Relaxed structures: amorphous Hf60Ti21Si10Ta9 oxide

A learned potential made each cell by melting and quenching, and DFT then relaxed it at 0 K.

A cell of the glass, with its volume free (Hf20O70Si3Ta4Ti7), relaxed in r2SCAN+rVV10:
104
Lattice="10.8416 0 0 0 10.8416 0 0 0 10.8416" pbc="T T T"
O 1.597 1.253 0.085
O 3.894 7.479 0.172
Ti 10.202 3.99 0.338
Hf 7.574 2.189 0.409
O 9.586 1.813 0.605
O 7.611 6.447 0.617
O 1.577 9.366 0.627
O 7.164 0.126 0.669
O 3.154 3.543 0.654
O 9.876 7.945 0.654
O 8.522 4.092 1.215
O 4.148 1.207 1.292
O 0.696 3.454 1.343
O 2.426 5.8 1.304
O 6.067 3.368 1.434
O 5.194 5.986 1.484
Hf 2.507 0.147 1.642
O 6.57 8.697 1.589
Ti 6.924 5.087 1.728
Hf 0.161 9.015 2.03
Hf 8.292 7.662 2.119
O 9.111 9.782 2.142
Ta 2.208 4.133 2.355
Hf 3.499 7.252 2.354
O 3.486 9.305 2.352
O 7.597 1.609 2.533
Ta 7.316 10.408 2.554
O 0.659 0.034 2.661
Hf 5.238 2.142 2.873
O 3.737 3.302 3.135
O 0.44 5.191 3.083
O 7.344 6.126 3.177
O 1.498 7.732 3.174
O 5.557 0.077 3.28
O 9.97 7.557 3.253
O 2.83 0.603 3.639
O 2.941 5.625 3.665
O 7.551 8.73 3.742
Si 0.375 6.664 3.765
O 1.348 2.966 3.883
O 4.616 7.735 3.978
Ti 8.191 2.074 4.305
Ta 0.992 0.993 4.386
O 6.378 2.966 4.397
O 8.689 4.01 4.367
Hf 4.093 9.806 4.385
O 10.069 1.996 4.453
O 7.813 0.256 4.569
Hf 10.653 4.03 4.786
Hf 6.495 7.514 4.869
O 5.598 5.66 5.234
Ti 3.748 5.549 5.313
O 0.028 6.16 5.267
O 10.79 10.576 5.3
Hf 7.203 4.487 5.73
O 5.838 9.195 5.696
O 2.638 9.406 5.676
O 4.546 0.515 5.769
O 7.942 6.555 5.938
O 2.03 1.275 6.023
O 3.496 3.921 6.032
Hf 6.537 0.187 6.233
O 2.877 6.694 6.307
O 7.788 2.164 6.356
O 0.63 3.591 6.544
Ti 2.248 2.926 6.826
O 10.399 8.291 6.815
O 9.029 4.537 6.956
Ti 9.602 6.483 7.01
Hf 1.675 8.115 7.072
Hf 10.104 10.296 7.164
Hf 3.236 0.016 7.384
O 6.265 4.276 7.451
O 7.926 10.282 7.564
O 0.48 6.037 7.74
O 1.246 10.136 7.737
O 10.249 1.354 7.855
O 5.46 0.135 7.999
O 3.415 8.816 7.989
Hf 8.827 2.813 8.059
O 2.932 2.05 8.28
O 9.013 6.969 8.634
Si 6.118 4.424 9.019
O 2.466 5.354 9.288
Si 1.034 6.094 9.264
O 1.374 7.733 9.267
O 8.149 1.261 9.384
O 10.08 9.992 9.425
Ta 6.701 10.667 9.421
O 10.331 3.168 9.485
O 3.295 0.036 9.599
O 4.75 3.726 9.574
O 7.482 3.718 9.605
O 5.719 5.938 9.578
Ti 9.365 8.356 9.786
O 7.619 8.837 9.918
Hf 3.035 8.964 9.916
Hf 10.685 1.137 9.971
O 5.249 9.358 10.016
O 5.773 1.453 10.101
Hf 3.789 1.958 10.226
O 0.021 5.578 10.425
Hf 3.843 5.267 10.678
Hf 6.004 7.662 10.781

A cell of the glass, with its volume free (Hf19O68Si3Ta4Ti7), relaxed in r2SCAN+rVV10:
101
Lattice="10.822 0 0 0 10.822 0 0 0 10.822" pbc="T T T"
O 5.102 2.348 0.042
Hf 10.799 4.926 0.217
O 7.251 6.589 0.239
Ti 7.976 3.695 0.329
O 4.462 5.94 0.265
O 10.249 0.829 0.417
O 10.19 7.004 0.389
Hf 8.212 0.238 0.482
O 8.66 9.137 0.476
O 1.736 5.944 0.661
O 2.989 3.734 0.809
Ti 5.576 7.316 0.828
O 9.701 3.304 1.107
O 3.249 0.699 1.187
Ti 8.539 7.585 1.235
Hf 1.14 7.839 1.198
O 6.48 10.739 1.438
O 2.671 9.168 1.61
O 7.453 4.232 1.96
Hf 3.189 5.496 2.005
O 1.288 1.979 2.23
O 6.785 7.91 2.246
O 0.217 9.289 2.225
Hf 3.592 2.384 2.294
O 10.584 5.269 2.322
O 8.459 1.297 2.378
O 4.75 4.264 2.434
O 4.442 7.118 2.417
Ta 10.253 2.131 2.696
Hf 1.786 10.745 2.674
O 1.933 6.958 2.983
O 9.311 7.547 3.002
Hf 6.732 0.467 3.23
O 5.523 2.077 3.234
O 2.558 3.933 3.478
Hf 6.318 3.947 3.499
O 10.732 0.453 3.644
O 3.195 0.787 3.788
Ti 10.202 6.08 3.823
Hf 5.63 7.765 3.898
O 8.139 9.878 3.896
Hf 10.047 9.368 4.023
O 9.953 3.083 4.246
O 5.608 9.832 4.247
O 6.037 5.79 4.339
O 1.978 9.377 4.357
O 8.758 5.361 4.762
O 0.939 5.495 4.862
Ta 2.006 7.476 4.863
O 0.059 7.73 4.919
Si 2.274 4.532 4.958
O 3.328 5.809 5.153
O 3.98 8.078 5.294
Hf 3.75 10.331 5.396
O 7.042 0.992 5.46
O 6.806 3.606 5.535
O 7.109 7.743 5.491
Hf 7.321 9.8 5.817
Ti 7.187 5.912 5.865
Ti 9.393 3.889 6.043
O 9.524 9.901 6.063
O 4.122 1.234 6.27
O 2.409 3.651 6.26
Si 7.076 2.274 6.475
O 8.643 2.465 6.902
O 1.964 7.223 6.875
O 5.547 9.809 6.861
O 10.783 4.163 6.957
O 2.539 10.123 6.974
Hf 4.009 6.583 7.143
O 8.367 5.302 7.223
O 5.902 5.837 7.247
Si 9.475 9.74 7.698
Hf 3.017 1.022 7.84
O 1.115 1.857 7.847
O 6.222 2.13 7.849
O 7.845 9.616 7.761
Hf 1.608 3.925 8.131
O 10.234 8.41 8.192
O 4.293 8.107 8.318
O 3.266 5.335 8.516
O 9.878 0.184 8.621
Hf 1.053 7.465 8.613
Ta 5.874 9.234 8.671
O 3.305 2.85 8.853
O 6.864 7.672 8.852
Hf 7.397 5.774 8.96
O 0.633 5.626 9.082
O 4.483 0.13 9.167
Ta 0.308 1.287 9.589
Ti 5.984 1.486 9.559
O 6.864 10.655 9.724
O 1.86 0.287 9.752
O 6.347 4.343 9.812
O 0.576 3.192 9.923
Hf 4.269 4.105 10.103
O 8.929 4.865 10.062
O 1.855 8.456 10.153
O 7.726 2.037 10.382
O 5.054 8.804 10.678
Hf 3.318 9.988 10.711
